Relaxed structures from a DFT study of O at the coincidence interface of Ir(111) with N-terminated WC-type TaN(0001)

They can include metastable forms and reference structures, such as a clean host or a free molecule. Learned potentials proposed many of the starting structures, and made any amorphous part.

A periodic cell (Ir93N52OTa39), relaxed in r2SCAN with the first 42 atoms held:
185
Lattice="10.8748 0 0 -5.4374 9.4178 0 -0.4424 0.3898 22.8331" pbc="T T T"
Ta 2.518 2.429 19.241
Ta 5.437 3.144 19.211
Ta 8.373 3.817 19.227
Ta 0.431 4.548 19.25
Ta 3.359 5.335 19.235
Ta 6.307 6.026 19.199
Ta -1.634 6.714 19.235
Ta -3.7 8.926 19.242
Ta 7.546 0.942 19.285
Ta -0.363 1.655 19.287
Ta 1.271 7.481 19.29
Ta 4.24 8.224 19.278
Ta -0.823 9.672 19.267
N 5.052 4.891 20.339
N -2.933 5.482 20.339
N 4.171 2.059 20.404
N 7.041 2.669 20.366
N -0.926 3.288 20.415
N 2.119 4.188 20.413
N -0.013 6.172 20.416
N 3.01 7.044 20.401
N 6.004 7.678 20.366
N -2.02 8.349 20.378
N 9.274 0.473 20.512
N 1.413 1.151 20.454
N 0.789 9.212 20.477
Ir 5.238 0.463 22.201
Ir -0.283 5.341 22.249
Ir -0.427 0.524 22.306
Ir 2.227 0.54 22.324
Ir 7.886 0.484 22.339
Ir 3.841 2.701 22.312
Ir 6.597 2.845 22.31
Ir -1.568 2.986 22.341
Ir 2.414 5.045 22.276
Ir 5.122 5.132 22.324
Ir -3.023 5.276 22.327
Ir 3.671 7.456 22.255
Ir -4.503 7.576 22.338
Ir -1.763 7.695 22.265
Ir 1.035 7.58 22.386
Ir 1.052 2.857 22.463
Ir 6.94 4.04 1.65
Ir -1.243 8.754 1.632
Ir 0.122 1.693 1.717
Ir 2.865 1.651 1.709
Ir 5.606 1.656 1.654
Ir 8.319 1.707 1.674
Ir 1.491 4.049 1.7
Ir 4.224 3.992 1.663
Ir -1.222 4.09 1.68
Ir 2.842 6.348 1.664
Ir -2.603 6.419 1.659
Ir 0.108 6.415 1.669
Ir 5.541 6.363 1.663
Ir -3.995 8.734 1.686
Ir 1.504 8.749 1.675
Ir 4.205 8.729 1.682
Ir 1.493 0.902 3.914
Ir 4.228 0.888 3.877
Ir 6.939 0.889 3.877
Ir 9.641 0.902 3.902
Ir 2.859 3.232 3.876
Ir 5.581 3.238 3.87
Ir 0.128 3.266 3.901
Ir 8.284 3.255 3.88
Ir -1.234 5.616 3.894
Ir 1.492 5.598 3.885
Ir 4.205 5.584 3.882
Ir 6.922 5.6 3.876
Ir 5.557 7.948 3.893
Ir -2.577 7.963 3.881
Ir 0.152 7.965 3.9
Ir 2.86 7.95 3.871
Ir 0.14 0.115 6.094
Ir 2.866 0.105 6.089
Ir -1.232 2.47 6.116
Ir 1.49 2.47 6.13
Ir 4.213 2.452 6.104
Ir 6.934 2.457 6.113
Ir -2.582 4.823 6.106
Ir 0.139 4.828 6.111
Ir 2.853 4.81 6.129
Ir 5.577 4.809 6.103
Ir -3.926 7.178 6.082
Ir -1.211 7.177 6.096
Ir 1.506 7.16 6.114
Ir 4.225 7.162 6.097
Ir 0.155 9.508 6.106
Ir 2.861 9.51 6.11
Ir 5.61 1.62 8.317
Ir 0.079 1.694 8.314
Ir 2.844 1.687 8.327
Ir 8.25 1.658 8.337
Ir 4.25 3.971 8.251
Ir 6.944 4.035 8.305
Ir 2.857 6.345 8.323
Ir -2.521 6.443 8.317
Ir 0.169 6.39 8.322
Ir 5.623 6.365 8.297
Ir 4.233 8.704 8.295
Ir -3.929 8.766 8.295
Ir -1.177 8.767 8.319
Ir 1.448 4.043 8.356
Ir -1.27 4.082 8.368
Ir 1.511 8.658 8.393
O 4.516 3.605 10.223
Ir -2.497 8.101 10.443
Ir 9.573 0.803 10.462
Ir 1.409 0.94 10.453
Ir 4.205 1.019 10.508
Ir 7.935 3.103 10.53
Ir -0.117 3.245 10.509
Ir 7.164 5.655 10.499
Ir -0.988 5.895 10.514
Ir 3.011 7.781 10.483
Ir 5.66 7.919 10.456
Ir 6.846 0.647 10.559
Ir 2.536 3.266 10.583
Ir 4.467 5.544 10.564
N -0.014 6.258 12.241
N 4.229 1.882 12.315
N 7.105 2.694 12.292
N 2.124 4.072 12.347
N 2.907 7.086 12.328
N 0.887 9.212 12.285
N 9.275 0.521 12.415
N 1.286 1.143 12.429
N -0.737 3.311 12.382
N 5.01 4.89 12.365
N -2.975 5.555 12.353
N 5.839 7.781 12.432
N -2.146 8.398 12.376
Ta 1.224 7.485 13.442
Ta 7.535 0.984 13.484
Ta 2.551 2.407 13.497
Ta 5.44 3.143 13.471
Ta 8.39 3.844 13.476
Ta 0.443 4.601 13.464
Ta 3.334 5.333 13.47
Ta 6.265 6.03 13.511
Ta -1.653 6.718 13.471
Ta 4.165 8.22 13.53
Ta -0.822 9.631 13.46
Ta -0.389 1.693 13.562
Ta -3.743 8.918 13.556
N 9.205 0.479 15.011
N 1.282 1.204 15.015
N 4.199 1.921 14.962
N 7.121 2.644 14.958
N -0.822 3.366 14.992
N 2.111 4.11 14.971
N 5.032 4.829 14.97
N -2.904 5.525 14.967
N 0.015 6.264 14.953
N 2.927 7.005 14.974
N 5.863 7.721 15.007
N -2.068 8.435 14.984
N 0.84 9.168 14.957
Ta 7.542 0.953 16.385
Ta -0.398 1.681 16.407
Ta 2.529 2.412 16.377
Ta 5.451 3.13 16.351
Ta 8.384 3.845 16.363
Ta 0.434 4.578 16.365
Ta 3.356 5.311 16.362
Ta 6.291 6.027 16.364
Ta -1.649 6.747 16.36
Ta 1.268 7.48 16.368
Ta 4.193 8.204 16.394
Ta -3.739 8.927 16.39
Ta -0.816 9.65 16.369
N 5.026 4.828 17.738
N -2.901 5.536 17.741
N 9.228 0.468 17.815
N 1.287 1.201 17.785
N 4.201 1.928 17.765
N 7.124 2.627 17.759
N -0.818 3.36 17.774
N 2.097 4.107 17.761
N 0.025 6.267 17.774
N 2.93 7.004 17.779
N 5.88 7.723 17.766
N -2.051 8.446 17.764
N 0.855 9.167 17.804

A periodic cell (Ir92N52OTa39), relaxed in r2SCAN with the first 42 atoms held:
184
Lattice="10.8748 0 0 -5.4374 9.4178 0 -0.4424 0.3898 22.8331" pbc="T T T"
Ta 2.518 2.429 19.241
Ta 5.437 3.144 19.211
Ta 8.373 3.817 19.227
Ta 0.431 4.548 19.25
Ta 3.359 5.335 19.235
Ta 6.307 6.026 19.199
Ta -1.634 6.714 19.235
Ta -3.7 8.926 19.242
Ta 7.546 0.942 19.285
Ta -0.363 1.655 19.287
Ta 1.271 7.481 19.29
Ta 4.24 8.224 19.278
Ta -0.823 9.672 19.267
N 5.052 4.891 20.339
N -2.933 5.482 20.339
N 4.171 2.059 20.404
N 7.041 2.669 20.366
N -0.926 3.288 20.415
N 2.119 4.188 20.413
N -0.013 6.172 20.416
N 3.01 7.044 20.401
N 6.004 7.678 20.366
N -2.02 8.349 20.378
N 9.274 0.473 20.512
N 1.413 1.151 20.454
N 0.789 9.212 20.477
Ir 5.238 0.463 22.201
Ir -0.283 5.341 22.249
Ir -0.427 0.524 22.306
Ir 2.227 0.54 22.324
Ir 7.886 0.484 22.339
Ir 3.841 2.701 22.312
Ir 6.597 2.845 22.31
Ir -1.568 2.986 22.341
Ir 2.414 5.045 22.276
Ir 5.122 5.132 22.324
Ir -3.023 5.276 22.327
Ir 3.671 7.456 22.255
Ir -4.503 7.576 22.338
Ir -1.763 7.695 22.265
Ir 1.035 7.58 22.386
Ir 1.052 2.857 22.463
Ir -1.256 8.749 1.644
Ir 2.852 1.649 1.711
Ir 0.109 1.689 1.72
Ir 5.597 1.652 1.655
Ir 8.309 1.7 1.673
Ir 1.476 4.047 1.703
Ir 4.212 3.99 1.665
Ir 6.93 4.036 1.652
Ir -1.234 4.084 1.681
Ir 2.829 6.346 1.669
Ir -2.617 6.41 1.664
Ir 0.097 6.41 1.679
Ir 5.528 6.36 1.667
Ir -4.009 8.729 1.696
Ir 1.493 8.741 1.682
Ir 4.189 8.724 1.687
Ir 1.477 0.895 3.915
Ir 4.21 0.883 3.874
Ir 6.921 0.885 3.878
Ir 9.624 0.895 3.915
Ir 2.841 3.228 3.883
Ir 5.559 3.231 3.88
Ir 8.267 3.245 3.879
Ir 0.111 3.257 3.899
Ir -1.256 5.606 3.904
Ir 1.476 5.586 3.914
Ir 4.182 5.574 3.889
Ir 6.899 5.59 3.876
Ir 2.832 7.939 3.893
Ir 5.538 7.933 3.905
Ir -2.597 7.955 3.889
Ir 0.127 7.957 3.907
Ir 2.832 0.117 6.092
Ir -1.254 2.453 6.113
Ir 1.454 2.47 6.128
Ir 4.187 2.463 6.122
Ir 6.906 2.456 6.116
Ir -2.616 4.802 6.106
Ir 2.8 4.81 6.143
Ir 5.534 4.792 6.114
Ir 4.176 7.146 6.105
Ir -3.975 7.154 6.095
Ir -1.26 7.174 6.108
Ir -5.322 9.51 6.098
Ir 0.13 9.519 6.11
Ir 2.83 9.497 6.12
Ir 0.089 4.836 6.151
Ir 1.443 7.146 6.157
Ir -1.235 8.818 8.249
Ir 8.218 1.647 8.335
Ir 0.063 1.659 8.315
Ir 2.807 1.71 8.334
Ir 5.567 1.673 8.35
Ir 6.876 4.02 8.34
Ir 5.537 6.334 8.33
Ir -2.65 6.372 8.274
Ir -3.943 8.743 8.293
Ir 4.196 8.685 8.307
Ir -1.311 4.038 8.352
Ir 4.151 3.995 8.351
Ir 1.367 4.063 8.392
Ir 2.785 6.325 8.377
Ir 1.485 8.68 8.369
Ir 0.005 6.442 8.459
O -0.667 6.928 10.216
Ir 5.667 7.905 10.45
Ir -2.394 7.995 10.392
Ir 9.575 0.786 10.468
Ir 1.457 0.885 10.456
Ir 4.204 1.103 10.502
Ir 8.001 3.108 10.524
Ir -0.13 3.186 10.476
Ir 2.638 3.323 10.529
Ir 4.374 5.398 10.517
Ir 7.085 5.625 10.512
Ir 2.98 7.771 10.489
Ir 6.859 0.638 10.556
N 4.271 1.925 12.3
N 7.164 2.694 12.287
N 2.172 4.075 12.311
N 5.04 4.818 12.293
N -2.914 5.575 12.302
N 2.958 7.101 12.34
N 0.924 9.227 12.302
N 9.3 0.523 12.417
N 1.32 1.173 12.416
N -0.687 3.362 12.355
N 0.056 6.285 12.417
N 5.876 7.765 12.414
N -2.112 8.373 12.351
Ta 0.492 4.632 13.45
Ta -0.792 9.644 13.449
Ta 7.57 1.005 13.485
Ta -0.361 1.707 13.54
Ta 2.595 2.417 13.478
Ta 5.488 3.147 13.47
Ta 8.429 3.87 13.453
Ta 3.386 5.341 13.454
Ta 6.3 6.016 13.461
Ta -1.591 6.726 13.464
Ta 1.267 7.495 13.456
Ta 4.223 8.224 13.533
Ta -3.703 8.935 13.525
N 5.058 4.835 14.947
N -2.882 5.533 14.947
N 9.235 0.491 15.005
N 1.305 1.215 14.999
N 4.224 1.931 14.956
N 7.152 2.654 14.957
N -0.795 3.376 14.98
N 2.143 4.12 14.956
N 0.046 6.277 15.019
N 2.966 7.012 14.977
N 5.893 7.726 14.989
N -2.044 8.454 14.973
N 0.862 9.182 14.965
Ta 5.471 3.136 16.346
Ta 6.311 6.032 16.348
Ta 7.562 0.961 16.384
Ta -0.379 1.688 16.399
Ta 2.548 2.419 16.369
Ta 8.403 3.853 16.354
Ta 0.456 4.585 16.369
Ta 3.379 5.317 16.355
Ta -1.631 6.757 16.361
Ta 1.29 7.487 16.381
Ta 4.217 8.21 16.391
Ta -3.721 8.935 16.379
Ta -0.799 9.659 16.365
N 5.041 4.833 17.732
N -2.892 5.54 17.736
N 9.24 0.472 17.813
N 1.299 1.204 17.779
N 4.211 1.933 17.763
N 7.137 2.632 17.757
N -0.807 3.363 17.772
N 2.112 4.111 17.759
N 0.036 6.27 17.781
N 2.947 7.007 17.781
N 5.896 7.724 17.761
N -2.041 8.452 17.762
N 0.866 9.173 17.806

A slab (Ir93N52OTa39), relaxed in r2SCAN with the first 42 atoms held:
185
Lattice="10.8748 0 0 -5.4374 9.4178 0 0 0 33.91" pbc="T T F"
Ta 2.518 2.429 13.333
Ta 5.437 3.144 13.303
Ta 8.373 3.817 13.319
Ta 0.431 4.548 13.342
Ta 3.359 5.335 13.327
Ta 6.307 6.026 13.291
Ta -1.634 6.714 13.327
Ta -3.7 8.926 13.334
Ta 4.614 0.254 13.359
Ta 7.546 0.942 13.377
Ta -0.363 1.655 13.379
Ta 1.271 7.481 13.382
Ta 4.24 8.224 13.37
N 5.052 4.891 14.431
N -2.933 5.482 14.431
N 1.413 1.151 14.546
N 4.171 2.059 14.496
N 7.041 2.669 14.458
N -0.926 3.288 14.507
N 2.119 4.188 14.505
N -0.013 6.172 14.508
N 3.01 7.044 14.493
N 6.004 7.678 14.458
N -2.02 8.349 14.47
N 9.274 0.473 14.604
N 0.789 9.212 14.569
Ir 5.238 0.463 16.293
Ir -0.283 5.341 16.341
Ir 3.671 7.456 16.347
Ir 2.227 0.54 16.417
Ir 7.886 0.484 16.431
Ir 10.448 0.524 16.398
Ir 3.841 2.701 16.404
Ir 6.597 2.845 16.402
Ir -1.568 2.986 16.433
Ir 2.414 5.045 16.368
Ir 5.122 5.132 16.416
Ir -3.023 5.276 16.419
Ir 6.372 7.576 16.43
Ir -1.763 7.695 16.357
Ir 1.035 7.58 16.478
Ir 1.052 2.857 16.555
N 9.226 0.482 6.527
N 1.279 1.205 6.517
N 4.205 1.928 6.51
N 7.135 2.653 6.512
N -0.811 3.378 6.517
N 2.118 4.103 6.511
N 5.044 4.825 6.499
N -2.903 5.549 6.502
N 0.025 6.276 6.518
N 2.954 7.001 6.521
N 5.879 7.722 6.51
N -2.07 8.447 6.513
N 0.858 9.174 6.527
Ta 4.619 0.231 7.511
Ta 7.551 0.958 7.52
Ta -0.394 1.684 7.52
Ta 2.531 2.405 7.506
Ta 5.458 3.126 7.494
Ta 8.393 3.853 7.498
Ta 0.45 4.579 7.508
Ta 3.373 5.303 7.5
Ta 6.297 6.027 7.487
Ta -1.647 6.752 7.499
Ta 1.283 7.479 7.519
Ta 4.206 8.208 7.516
Ta -3.746 8.929 7.505
N 9.227 0.471 9.108
N 1.277 1.196 9.098
N 4.204 1.915 9.089
N 7.136 2.631 9.09
N -0.809 3.36 9.096
N 2.112 4.094 9.09
N 5.038 4.82 9.076
N -2.897 5.538 9.078
N 0.032 6.268 9.096
N 2.949 7.002 9.1
N 5.878 7.726 9.088
N -2.06 8.442 9.091
N 0.866 9.162 9.107
Ta 5.459 3.126 10.446
Ta 6.299 6.028 10.439
Ta 4.627 0.231 10.468
Ta 7.555 0.95 10.481
Ta -0.391 1.675 10.481
Ta 2.531 2.406 10.462
Ta 8.392 3.844 10.452
Ta 0.442 4.574 10.464
Ta 3.365 5.307 10.454
Ta -1.644 6.749 10.454
Ta 1.28 7.477 10.481
Ta 4.209 8.203 10.474
Ta -3.735 8.926 10.46
N 5.034 4.828 11.832
N -2.899 5.535 11.834
N 9.237 0.465 11.908
N 1.288 1.196 11.873
N 4.203 1.928 11.864
N 7.131 2.625 11.857
N -0.815 3.352 11.87
N 2.103 4.104 11.861
N 0.027 6.265 11.88
N 2.942 7.003 11.88
N 5.889 7.721 11.853
N -2.052 8.447 11.861
N 0.861 9.167 11.909
Ir 2.417 2.053 18.639
Ir 5.156 2.052 18.587
Ir 7.866 2.094 18.606
Ir 1.047 4.439 18.627
Ir 3.785 4.391 18.591
Ir 6.495 4.43 18.579
Ir -1.671 4.474 18.611
Ir 2.4 6.743 18.591
Ir -3.052 6.805 18.591
Ir -0.338 6.805 18.606
Ir 5.099 6.754 18.59
Ir -4.44 9.128 18.624
Ir -1.695 9.149 18.572
Ir 1.053 9.142 18.602
Ir 3.757 9.118 18.611
Ir -0.323 2.085 18.653
Ir 1.044 1.291 20.849
Ir 3.771 1.276 20.81
Ir 6.479 1.278 20.815
Ir 9.191 1.284 20.827
Ir 2.415 3.635 20.814
Ir 5.131 3.634 20.815
Ir 7.838 3.643 20.816
Ir -0.313 3.662 20.831
Ir -1.682 6.008 20.829
Ir 1.047 5.996 20.829
Ir 3.758 5.988 20.814
Ir 6.476 5.995 20.813
Ir -3.033 8.35 20.826
Ir 2.395 8.347 20.81
Ir 5.104 8.343 20.827
Ir -0.315 8.354 20.834
Ir 5.125 0.504 23.048
Ir 7.85 0.497 23.043
Ir 3.758 2.867 23.031
Ir 6.481 2.863 23.043
Ir 9.197 2.857 23.047
Ir 2.391 5.219 23.049
Ir 5.119 5.201 23.043
Ir 7.84 5.214 23.044
Ir 3.761 7.555 23.037
Ir 6.484 7.559 23.048
Ir 2.412 0.513 23.055
Ir 10.561 0.494 23.063
Ir 1.048 2.859 23.072
Ir -0.316 5.207 23.059
Ir -1.683 7.578 23.062
Ir 1.041 7.561 23.063
Ir -0.309 2.068 25.221
Ir -1.669 4.428 25.23
Ir -3.015 6.791 25.241
Ir 5.106 6.761 25.228
Ir -4.386 9.142 25.233
Ir 1.01 9.105 25.234
Ir 2.43 2.084 25.252
Ir 5.124 2.071 25.296
Ir 7.8 2.05 25.259
Ir 3.766 4.421 25.269
Ir 6.445 4.403 25.275
Ir 1.039 4.476 25.284
Ir -0.314 6.787 25.289
Ir 2.341 6.789 25.301
Ir -1.64 9.114 25.285
Ir 3.745 9.116 25.251
Ir 6.462 1.25 27.422
Ir 1.074 1.306 27.415
Ir 3.752 1.282 27.377
Ir 9.279 1.323 27.4
Ir -0.343 3.621 27.389
Ir 7.851 3.601 27.391
Ir 2.42 3.678 27.372
Ir -1.8 5.916 27.373
Ir 3.746 5.962 27.38
Ir 6.465 6.016 27.386
Ir -3.076 8.337 27.392
Ir 5.152 8.338 27.425
Ir 2.544 8.333 27.474
O 1.366 9.207 28.664

A slab (Ir92N52OTa39), relaxed in r2SCAN with the first 42 atoms held:
184
Lattice="10.8748 0 0 -5.4374 9.4178 0 0 0 33.91" pbc="T T F"
Ta 2.518 2.429 13.333
Ta 5.437 3.144 13.303
Ta 8.373 3.817 13.319
Ta 0.431 4.548 13.342
Ta 3.359 5.335 13.327
Ta 6.307 6.026 13.291
Ta -1.634 6.714 13.327
Ta -3.7 8.926 13.334
Ta 4.614 0.254 13.359
Ta 7.546 0.942 13.377
Ta -0.363 1.655 13.379
Ta 1.271 7.481 13.382
Ta 4.24 8.224 13.37
N 5.052 4.891 14.431
N -2.933 5.482 14.431
N 1.413 1.151 14.546
N 4.171 2.059 14.496
N 7.041 2.669 14.458
N -0.926 3.288 14.507
N 2.119 4.188 14.505
N -0.013 6.172 14.508
N 3.01 7.044 14.493
N 6.004 7.678 14.458
N -2.02 8.349 14.47
N 9.274 0.473 14.604
N 0.789 9.212 14.569
Ir 5.238 0.463 16.293
Ir -0.283 5.341 16.341
Ir 3.671 7.456 16.347
Ir 2.227 0.54 16.417
Ir 7.886 0.484 16.431
Ir 10.448 0.524 16.398
Ir 3.841 2.701 16.404
Ir 6.597 2.845 16.402
Ir -1.568 2.986 16.433
Ir 2.414 5.045 16.368
Ir 5.122 5.132 16.416
Ir -3.023 5.276 16.419
Ir 6.372 7.576 16.43
Ir -1.763 7.695 16.357
Ir 1.035 7.58 16.478
Ir 1.052 2.857 16.555
N 9.226 0.482 6.527
N 1.278 1.205 6.517
N 4.205 1.928 6.51
N 7.135 2.653 6.512
N -0.811 3.378 6.517
N 2.118 4.103 6.511
N 5.044 4.825 6.499
N -2.903 5.549 6.502
N 0.025 6.276 6.518
N 2.954 7.001 6.521
N 5.879 7.722 6.51
N -2.07 8.447 6.513
N 0.858 9.174 6.527
Ta 4.619 0.231 7.511
Ta 7.551 0.958 7.52
Ta -0.394 1.684 7.52
Ta 2.531 2.405 7.506
Ta 5.458 3.126 7.494
Ta 8.393 3.853 7.498
Ta 0.45 4.579 7.508
Ta 3.372 5.303 7.5
Ta 6.297 6.027 7.487
Ta -1.647 6.752 7.5
Ta 1.283 7.479 7.519
Ta 4.206 8.208 7.516
Ta -3.746 8.929 7.505
N 9.227 0.471 9.108
N 1.277 1.197 9.098
N 4.204 1.916 9.089
N 7.136 2.632 9.09
N -0.809 3.36 9.096
N 2.111 4.095 9.09
N 5.038 4.82 9.076
N -2.897 5.538 9.078
N 0.032 6.268 9.096
N 2.949 7.003 9.1
N 5.878 7.726 9.088
N -2.06 8.442 9.091
N 0.866 9.163 9.107
Ta 5.459 3.126 10.446
Ta 6.299 6.028 10.439
Ta 4.627 0.231 10.468
Ta 7.555 0.95 10.481
Ta -0.391 1.675 10.481
Ta 2.531 2.406 10.462
Ta 8.392 3.844 10.452
Ta 0.442 4.574 10.465
Ta 3.365 5.307 10.454
Ta -1.644 6.75 10.454
Ta 1.28 7.477 10.481
Ta 4.209 8.203 10.474
Ta -3.735 8.926 10.46
N 5.034 4.829 11.832
N -2.899 5.535 11.835
N 9.237 0.465 11.908
N 1.288 1.196 11.873
N 4.203 1.928 11.864
N 7.131 2.625 11.857
N -0.815 3.352 11.87
N 2.102 4.104 11.861
N 0.027 6.265 11.88
N 2.942 7.003 11.881
N 5.889 7.721 11.854
N -2.051 8.447 11.861
N 0.861 9.168 11.909
Ir 2.423 2.054 18.636
Ir 5.158 2.052 18.585
Ir 7.866 2.095 18.605
Ir 1.047 4.442 18.622
Ir 3.784 4.391 18.592
Ir 6.496 4.43 18.578
Ir -1.67 4.474 18.608
Ir 2.401 6.748 18.595
Ir -3.053 6.806 18.589
Ir -0.341 6.806 18.601
Ir 5.1 6.752 18.592
Ir -4.442 9.129 18.621
Ir 1.057 9.14 18.609
Ir 3.759 9.123 18.62
Ir -1.696 9.15 18.571
Ir -0.323 2.083 18.653
Ir 1.045 1.288 20.838
Ir 3.77 1.278 20.808
Ir 6.477 1.286 20.818
Ir 9.193 1.296 20.836
Ir 2.413 3.634 20.81
Ir 5.131 3.635 20.815
Ir 7.84 3.649 20.815
Ir -0.312 3.663 20.831
Ir -1.679 6.007 20.829
Ir 1.048 5.994 20.822
Ir 3.763 5.981 20.815
Ir 6.483 5.991 20.813
Ir -3.03 8.349 20.824
Ir 2.391 8.344 20.826
Ir 5.113 8.338 20.831
Ir -0.317 8.354 20.826
Ir 2.408 0.51 23.047
Ir 5.125 0.497 23.042
Ir 7.837 0.489 23.04
Ir 9.194 2.848 23.046
Ir 3.769 2.861 23.04
Ir 2.39 5.212 23.043
Ir 5.125 5.209 23.049
Ir 7.849 5.221 23.042
Ir 3.753 7.559 23.031
Ir 6.473 7.563 23.041
Ir 10.559 0.497 23.077
Ir 1.049 2.856 23.052
Ir 6.487 2.859 23.051
Ir -0.321 5.201 23.058
Ir -1.691 7.576 23.061
Ir 1.042 7.567 23.066
Ir -0.316 2.077 25.216
Ir 2.428 2.084 25.233
Ir 6.489 4.43 25.244
Ir -0.32 6.781 25.225
Ir 5.126 6.752 25.248
Ir -4.386 9.132 25.216
Ir 3.756 9.126 25.223
Ir 5.126 2.074 25.269
Ir 7.818 2.085 25.251
Ir 3.767 4.428 25.266
Ir -1.674 4.466 25.293
Ir 1.023 4.474 25.28
Ir -3 6.765 25.299
Ir 2.352 6.772 25.276
Ir -1.642 9.095 25.285
Ir 1.011 9.097 25.285
Ir 6.43 1.239 27.373
Ir 1.068 1.302 27.407
Ir 3.802 1.287 27.37
Ir 9.185 1.292 27.404
Ir -0.265 3.511 27.38
Ir 2.426 3.679 27.368
Ir 3.697 5.968 27.371
Ir 5.115 8.333 27.402
Ir 2.51 8.409 27.375
Ir -3.126 8.458 27.384
Ir 7.944 3.602 27.459
Ir 6.491 6.102 27.459
O 7.052 4.755 28.664

A slab (Ir93N52OTa39), relaxed in r2SCAN with the first 42 atoms held:
185
Lattice="10.8748 0 0 -5.4374 9.4178 0 0 0 33.91" pbc="T T F"
Ta 2.518 2.429 13.333
Ta 5.437 3.144 13.303
Ta 8.373 3.817 13.319
Ta 0.431 4.548 13.342
Ta 3.359 5.335 13.327
Ta 6.307 6.026 13.291
Ta -1.634 6.714 13.327
Ta -3.7 8.926 13.334
Ta 4.614 0.254 13.359
Ta 7.546 0.942 13.377
Ta -0.363 1.655 13.379
Ta 1.271 7.481 13.382
Ta 4.24 8.224 13.37
N 5.052 4.891 14.431
N -2.933 5.482 14.431
N 1.413 1.151 14.546
N 4.171 2.059 14.496
N 7.041 2.669 14.458
N -0.926 3.288 14.507
N 2.119 4.188 14.505
N -0.013 6.172 14.508
N 3.01 7.044 14.493
N 6.004 7.678 14.458
N -2.02 8.349 14.47
N 9.274 0.473 14.604
N 0.789 9.212 14.569
Ir 5.238 0.463 16.293
Ir -0.283 5.341 16.341
Ir 3.671 7.456 16.347
Ir 2.227 0.54 16.417
Ir 7.886 0.484 16.431
Ir 10.448 0.524 16.398
Ir 3.841 2.701 16.404
Ir 6.597 2.845 16.402
Ir -1.568 2.986 16.433
Ir 2.414 5.045 16.368
Ir 5.122 5.132 16.416
Ir -3.023 5.276 16.419
Ir 6.372 7.576 16.43
Ir -1.763 7.695 16.357
Ir 1.035 7.58 16.478
Ir 1.052 2.857 16.555
N 9.226 0.483 6.527
N 1.279 1.205 6.517
N 4.205 1.928 6.51
N 7.135 2.653 6.512
N -0.811 3.379 6.517
N 2.118 4.103 6.511
N 5.044 4.825 6.499
N -2.903 5.549 6.502
N 0.025 6.276 6.518
N 2.954 7.001 6.521
N 5.879 7.722 6.51
N -2.07 8.447 6.513
N 0.858 9.174 6.527
Ta 4.619 0.231 7.511
Ta 7.551 0.958 7.52
Ta -0.394 1.684 7.52
Ta 2.531 2.405 7.506
Ta 5.458 3.126 7.494
Ta 8.393 3.853 7.498
Ta 0.45 4.579 7.508
Ta 3.373 5.303 7.5
Ta 6.297 6.027 7.487
Ta -1.647 6.752 7.499
Ta 1.284 7.479 7.519
Ta 4.206 8.209 7.516
Ta -3.747 8.929 7.505
N 9.227 0.471 9.108
N 1.277 1.196 9.098
N 4.204 1.915 9.089
N 7.136 2.632 9.09
N -0.809 3.36 9.096
N 2.112 4.094 9.09
N 5.038 4.82 9.076
N -2.897 5.538 9.078
N 0.032 6.268 9.096
N 2.949 7.003 9.1
N 5.878 7.726 9.088
N -2.06 8.442 9.091
N 0.866 9.162 9.107
Ta 5.459 3.126 10.446
Ta 6.299 6.028 10.439
Ta 4.627 0.231 10.468
Ta 7.555 0.95 10.481
Ta -0.391 1.675 10.481
Ta 2.531 2.406 10.462
Ta 8.392 3.844 10.452
Ta 0.442 4.574 10.464
Ta 3.365 5.307 10.454
Ta -1.644 6.749 10.454
Ta 1.28 7.476 10.481
Ta 4.209 8.203 10.474
Ta -3.735 8.926 10.46
N 5.034 4.828 11.832
N -2.899 5.535 11.834
N 9.237 0.465 11.908
N 1.288 1.196 11.873
N 4.203 1.928 11.863
N 7.131 2.625 11.857
N -0.815 3.352 11.87
N 2.103 4.104 11.861
N 0.027 6.265 11.88
N 2.942 7.003 11.881
N 5.889 7.721 11.854
N -2.052 8.447 11.861
N 0.861 9.167 11.909
Ir 2.421 2.057 18.638
Ir 5.158 2.052 18.586
Ir 7.868 2.094 18.606
Ir 1.05 4.44 18.623
Ir 3.781 4.388 18.592
Ir 6.496 4.429 18.582
Ir -1.669 4.474 18.61
Ir 2.401 6.745 18.591
Ir -3.052 6.805 18.59
Ir -0.338 6.806 18.604
Ir 5.099 6.754 18.591
Ir -4.44 9.129 18.622
Ir 1.054 9.142 18.604
Ir 3.758 9.12 18.613
Ir -1.694 9.151 18.571
Ir -0.324 2.086 18.653
Ir 1.045 1.287 20.845
Ir 3.772 1.274 20.808
Ir 6.482 1.279 20.815
Ir 9.194 1.285 20.833
Ir 2.412 3.635 20.811
Ir 5.133 3.634 20.814
Ir 7.84 3.644 20.816
Ir -0.317 3.659 20.835
Ir -1.68 6.008 20.828
Ir 1.047 5.998 20.825
Ir 3.759 5.991 20.813
Ir 6.478 5.995 20.813
Ir -3.033 8.349 20.826
Ir 2.397 8.348 20.811
Ir 5.105 8.344 20.83
Ir -0.314 8.353 20.835
Ir 5.128 0.5 23.048
Ir 7.843 0.494 23.043
Ir 3.754 2.865 23.026
Ir 2.392 5.209 23.034
Ir 5.119 5.201 23.04
Ir 7.841 5.215 23.044
Ir 3.76 7.554 23.045
Ir 2.409 0.516 23.055
Ir 10.562 0.499 23.074
Ir 1.055 2.863 23.051
Ir 6.476 2.86 23.051
Ir 9.198 2.855 23.061
Ir -0.313 5.205 23.058
Ir -1.68 7.578 23.062
Ir 1.043 7.561 23.073
Ir 6.485 7.558 23.051
Ir 2.421 2.084 25.25
Ir 7.812 2.062 25.231
Ir -1.662 4.433 25.236
Ir -3.012 6.792 25.233
Ir 5.107 6.76 25.236
Ir -4.382 9.146 25.238
Ir 3.756 9.126 25.221
Ir -0.322 2.059 25.262
Ir 5.129 2.075 25.279
Ir 3.763 4.425 25.265
Ir 6.447 4.402 25.276
Ir 1.039 4.467 25.279
Ir -0.312 6.784 25.288
Ir 2.343 6.79 25.312
Ir -1.637 9.117 25.281
Ir 1.013 9.103 25.266
Ir 6.408 1.233 27.422
Ir 1.073 1.306 27.418
Ir 3.794 1.288 27.375
Ir -0.349 3.607 27.396
Ir 7.851 3.65 27.383
Ir 2.423 3.679 27.371
Ir -1.788 5.934 27.375
Ir 3.739 5.965 27.377
Ir 6.474 6.018 27.383
Ir -3.054 8.343 27.393
Ir 5.188 8.321 27.415
Ir 2.547 8.386 27.422
Ir 9.224 1.319 27.49
O 7.797 0.502 28.744
